Relaxed point defects in Ca3TeO6 (P21/c)

Each is one defect in a periodic cell, named by the atoms that it adds and removes. Nearby atoms may have rearranged, and its site needn't be the most stable one. Unless it was free, the lattice is the bulk crystal's, which may come from another functional.

O in place of one Ca atom (Ca23O49Te8, charge -4), loosely relaxed in r2SCAN+rVV10:
80
Lattice="-11.0942 0 0.0023 -5.5002 5.7972 7.9925 5.5002 5.7972 -7.9925" pbc="T T T"
Ca -2.74 5.33 -6.116
Ca 2.79 5.431 -5.882
O 0.506 6.01 -5.881
O -4.946 5.976 -5.825
O -6.998 6.889 -4.549
O -0.863 4.059 -4.422
O -6.581 4.205 -4.443
O -1.779 6.566 -4.398
Te -5.545 5.782 -4.005
Te -0.059 5.768 -4.043
Ca -2.682 8.608 -4.031
Ca 2.674 2.894 -3.949
O 0.536 7.578 -3.843
O 1.577 4.876 -3.712
O -4.01 4.684 -3.616
Ca -8.378 8.371 -3.636
O -4.539 7.374 -3.525
O -6.024 5.536 -2.204
O -0.62 5.54 -2.208
Ca -5.285 9.061 -2.078
Ca -5.5 3.218 -1.996
Ca -2.89 6.08 -2.034
Ca 0.118 8.905 -1.982
Ca 0.098 3.265 -1.886
O -7.712 2.459 -1.801
O -2.136 2.557 -1.812
O -2.155 8.378 -1.768
O -7.412 9.205 -1.802
O -9.081 7.475 -1.617
O -3.762 10.225 -0.599
O -9.315 4.342 -0.511
O -3.738 4.444 -0.543
O -9.229 10.43 -0.452
O -4.327 1.835 -0.432
O -4.361 7.623 -0.443
O -9.921 1.789 -0.327
Ca -10.707 6.087 -0.251
Te -8.42 8.656 -0.156
Ca -5.649 5.803 -0.058
Te -8.329 2.814 -0.005
Te -2.752 2.866 -0.008
Ca -5.573 11.504 -0.009
Ca -0.03 11.498 -0.023
O -10.402 8.247 0.124
Te -2.812 8.651 0.053
O -1.182 3.92 0.342
O -6.756 3.875 0.364
O -1.843 1.244 0.501
O -7.409 7.105 0.527
O -1.876 7.052 0.539
O -6.811 9.744 0.544
O -7.336 1.268 0.551
O -1.425 9.828 0.592
O -8.889 3.122 1.827
O -3.313 3.125 1.813
O -3.526 8.93 1.825
Ca -11.168 2.531 1.94
Ca -5.54 2.532 1.939
Ca -5.775 8.319 1.923
O -8.801 8.911 1.855
Ca -8.186 5.415 2.005
Ca -2.581 5.37 2.013
O -10.431 6.055 2.108
Ca -11.098 8.429 2.132
O -4.852 6.058 2.193
O -6.481 4.205 3.334
O -11.956 4.186 3.472
O -12.614 6.8 3.583
O -7.043 6.796 3.573
Te -10.997 5.798 3.912
Te -5.495 5.734 3.986
Ca -8.241 8.682 3.983
O -9.391 4.775 4.284
O -3.972 4.643 4.385
O -10.096 7.444 4.391
O -4.556 7.284 4.64
O -6.202 5.373 5.756
O -11.411 5.632 5.757
Ca -13.742 5.847 5.908
Ca -8.409 6.094 5.979

O in place of one Ca atom (Ca23O49Te8, charge -3, atomic moments summing to 0.9 μB), loosely relaxed in r2SCAN+rVV10:
80
Lattice="-11.0942 0 0.0023 -5.5002 5.7972 7.9925 5.5002 5.7972 -7.9925" pbc="T T T"
Ca -2.732 5.374 -6.025
Ca 2.8 5.446 -5.917
O -4.94 6.025 -5.852
O 0.517 6.01 -5.869
O -7.009 6.882 -4.56
O -6.55 4.207 -4.52
O -0.913 4.102 -4.437
O -1.736 6.634 -4.392
Ca 2.72 2.931 -3.952
Te -5.543 5.783 -4.034
Te -0.044 5.784 -4.027
Ca -2.682 8.633 -4.034
O 0.599 7.576 -3.806
Ca -8.328 8.487 -3.764
O -3.983 4.716 -3.67
O 1.552 4.834 -3.693
O -4.539 7.378 -3.549
O -6.008 5.512 -2.233
O -0.621 5.551 -2.2
Ca -2.903 6.073 -2.069
Ca -5.2 9.047 -2.099
Ca -5.483 3.224 -1.974
Ca 0.114 3.26 -1.96
Ca 0.134 8.893 -1.928
O -7.698 2.506 -1.807
O -2.137 2.584 -1.811
O -2.169 8.364 -1.779
O -8.871 7.627 -1.706
O -7.322 8.992 -1.742
O -3.726 10.246 -0.569
O -9.306 10.29 -0.562
O -9.337 4.356 -0.495
O -3.742 4.451 -0.541
O -9.878 1.769 -0.409
O -4.328 1.831 -0.423
O -4.357 7.642 -0.42
Ca -10.97 5.843 -0.075
Ca -5.669 5.826 -0.081
Te -8.392 8.646 -0.057
Te -8.326 2.837 -0.01
Te -2.762 2.873 -0.007
Te -2.79 8.648 0.039
Ca -5.578 11.514 -0.009
Ca -0.018 11.529 -0.026
O -10.257 7.918 0.054
O -6.756 3.886 0.37
O -1.194 3.919 0.371
O -7.358 1.265 0.535
O -1.84 1.251 0.486
O -1.315 9.757 0.499
O -1.878 7.044 0.567
O -7.401 7.128 0.604
O -6.865 9.775 0.579
O -8.9 3.12 1.819
O -3.325 3.125 1.814
O -8.911 8.978 1.845
O -3.457 8.958 1.817
Ca -11.168 2.535 1.962
Ca -5.554 2.525 1.952
Ca -8.206 5.421 2.01
Ca -11.15 8.368 2.037
Ca -5.706 8.361 1.953
Ca -2.66 5.388 2.065
O -10.444 6.036 2.178
O -4.9 6.093 2.172
O -6.475 4.212 3.336
O -11.992 4.179 3.477
O -12.627 6.811 3.597
O -7.074 6.792 3.607
Te -5.505 5.75 3.972
Te -11.04 5.784 3.967
Ca -8.275 8.67 3.974
O -3.937 4.706 4.337
O -9.438 4.755 4.354
O -10.11 7.403 4.476
O -4.563 7.323 4.588
O -6.158 5.377 5.753
O -11.547 5.565 5.785
Ca -13.855 5.99 5.941
Ca -8.369 6.111 5.973

O in place of one Ca atom (Ca23O49Te8, charge -5, atomic moments summing to 0.9 μB), loosely relaxed in r2SCAN+rVV10:
80
Lattice="-11.0942 0 0.0023 -5.5002 5.7972 7.9925 5.5002 5.7972 -7.9925" pbc="T T T"
Ca -2.746 5.296 -6.222
Ca 2.803 5.415 -5.862
O 0.538 6.04 -5.872
O -4.948 5.949 -5.801
O -6.995 6.887 -4.548
O -0.81 4.025 -4.417
O -6.589 4.199 -4.407
O -1.822 6.498 -4.429
Te -0.078 5.761 -4.051
Ca -2.725 2.925 -3.972
Te -5.549 5.785 -3.977
Ca -2.655 8.589 -4.026
O 0.426 7.603 -3.858
O 1.582 4.903 -3.707
Ca -8.445 8.324 -3.683
O -4.04 4.683 -3.523
O -4.545 7.391 -3.528
O -0.644 5.519 -2.215
O -6.055 5.575 -2.178
Ca -5.338 9.07 -2.057
Ca -5.531 3.236 -1.988
Ca -2.894 6.098 -2.001
Ca 0.109 8.92 -1.979
O -7.474 9.266 -1.95
Ca 0.122 3.267 -1.885
O -7.754 2.446 -1.814
O -2.094 2.549 -1.779
O -2.146 8.379 -1.77
O -9.147 7.405 -1.708
O -3.733 10.235 -0.62
O -9.298 4.354 -0.501
O -3.708 4.449 -0.53
O -4.367 7.637 -0.46
O -9.267 10.476 -0.461
O -4.309 1.858 -0.445
O -9.961 1.834 -0.251
Ca -10.715 6.085 -0.263
Te -8.438 8.602 -0.225
Te -8.324 2.815 -0.01
Te -2.735 2.871 0.01
Ca -5.608 5.782 -0.023
Te -2.815 8.654 0.049
Ca -5.522 11.534 -0.008
Ca -0.048 11.514 -0.03
O -10.478 8.229 0.092
O -6.716 3.836 0.306
O -1.172 3.926 0.378
O -1.849 1.249 0.544
O -7.328 1.265 0.524
O -1.925 7.022 0.511
O -6.703 9.798 0.497
O -7.328 6.975 0.626
O -1.431 9.828 0.613
O -8.838 3.123 1.834
O -3.333 3.135 1.82
O -3.54 8.933 1.816
Ca -5.556 2.539 1.92
Ca -5.82 8.317 1.879
Ca -11.129 2.521 1.95
Ca -8.184 5.426 2.028
Ca -2.559 5.367 2.019
O -8.823 8.945 1.955
O -10.422 6.088 2.102
Ca -11.04 8.472 2.135
O -4.808 6.087 2.228
O -6.482 4.227 3.304
O -11.931 4.207 3.439
O -12.601 6.806 3.588
O -7.044 6.808 3.618
Te -10.976 5.807 3.902
Te -5.499 5.743 3.997
Ca -2.846 8.67 4.03
O -9.376 4.771 4.264
O -3.999 4.624 4.39
O -10.075 7.446 4.409
O -4.553 7.268 4.692
O -6.228 5.36 5.758
O -11.366 5.637 5.755
Ca -13.696 5.75 5.886
Ca -8.418 6.11 5.941
